Relaxed crystal structures

Cd3Zn2TeSe4 (Imm2), relaxed in r2SCAN:
{"group": "Imm2", "cell": {"a": 4.242, "b": 21.563, "c": 5.966}, "sites": [["Cd", "2a", 0, 0, 0], ["Cd", "4d", 0, 0.3865, 0.0326], ["Zn", "4d", 0, 0.2043, 0.0289], ["Te", "2b", 0, 0.5, 0.8018], ["Se", "4d", 0, 0.11, 0.7982], ["Se", "4d", 0, 0.2906, 0.7545]]}
